Relaxed surfaces of K2MgSn (P21/m)

Miller indices refer to the conventional cell with roughly a = 6.9 Å, b = 5.1 Å, c = 8.5 Å, beta = 96.5°. A slab's termination, or an adsorbate's site, needn't be the most stable one. Unless it was free, the lattice is the bulk crystal's, which may come from another functional.

A (001) slab (8 K, 4 Mg and 4 Sn atoms), relaxed in r2SCAN:
16
Lattice="5.1249 0 0 0 6.8813 0 0 0 32.7245" pbc="T T F"
K 3.844 6.106 7.956
Sn 1.281 5.802 10.315
K 3.844 2.808 10.416
Mg 3.844 6.32 11.629
Mg 1.281 0.607 12.744
K 1.281 3.986 13.52
Sn 3.844 1.21 14.005
K 3.844 4.85 16.198
K 1.281 1.081 16.526
Sn 1.281 4.721 18.719
K 3.844 1.945 19.205
Mg 3.844 5.323 19.98
Mg 1.281 6.492 21.096
K 1.281 3.122 22.308
Sn 3.844 0.128 22.41
K 1.281 6.706 24.768

A (100) slab (8 K, 4 Mg and 4 Sn atoms), relaxed in r2SCAN with the first 6 atoms held:
16
Lattice="5.1249 0 0 0 8.4997 0 0 0 27.863" pbc="T T F"
Sn 3.844 6.787 11.882
K 1.281 4.287 12.059
K 3.844 1.771 13.245
K 1.281 7.498 14.618
K 3.844 4.982 15.804
Sn 1.281 2.482 15.981
K 1.281 8.477 6.771
K 3.844 4.341 8.933
Sn 1.281 1.867 9.512
Mg 3.844 0.524 9.868
Mg 1.281 7.824 10.972
Mg 3.844 1.446 16.891
Mg 1.281 0.245 17.995
Sn 3.844 7.403 18.352
K 1.281 4.929 18.93
K 3.844 0.792 21.092

A (10-1) slab (12 K, 6 Mg and 6 Sn atoms), relaxed in r2SCAN with the first 10 atoms held:
24
Lattice="5.1249 0 0 0 10.3204 0 0 0 31.6468" pbc="T T F"
K 1.281 6.85 12.603
K 3.844 9.836 13.412
K 1.281 2.187 14.19
Sn 3.844 4.176 15.715
Mg 3.844 7.164 15.732
Mg 1.281 5.569 15.914
Sn 1.281 8.556 15.932
K 3.844 0.225 17.457
K 1.281 2.896 18.235
K 3.844 5.882 19.043
K 3.844 2.054 7.284
K 1.281 5.897 8.579
Mg 1.281 9.378 9.81
Sn 1.281 2.06 9.985
Mg 3.844 0.59 10.199
Sn 3.844 7.977 10.163
K 3.844 4.142 11.498
K 1.281 8.59 20.149
Mg 1.281 1.822 21.448
Sn 1.281 4.755 21.484
Sn 3.844 0.352 21.662
Mg 3.844 3.354 21.837
K 3.844 6.836 23.068
K 1.281 0.358 24.363

A (10-2) slab (12 K, 6 Mg and 6 Sn atoms), relaxed in r2SCAN with the first 8 atoms held:
24
Lattice="5.1249 0 0 0 15.3454 0 0 0 29.2413" pbc="T T F"
Sn 3.844 1.858 13.716
K 3.844 7.968 13.651
K 3.844 12.889 13.886
Mg 1.281 3.08 14.413
Mg 3.844 4.63 14.829
K 1.281 10.167 15.355
Sn 1.281 5.853 15.525
K 1.281 15.087 15.59
K 1.281 6.99 7.617
K 3.844 11.291 8.251
Sn 3.844 7.884 9.852
Mg 1.281 9.135 10.475
Mg 3.844 10.505 11.373
K 1.281 0.247 11.622
K 1.281 5.377 11.562
Sn 1.281 11.767 11.743
Sn 3.844 11.288 17.499
K 3.844 7.464 17.62
K 3.844 2.333 17.68
Mg 1.281 12.551 17.868
Mg 3.844 13.921 18.766
Sn 1.281 15.172 19.389
K 1.281 11.765 20.99
K 3.844 0.72 21.624
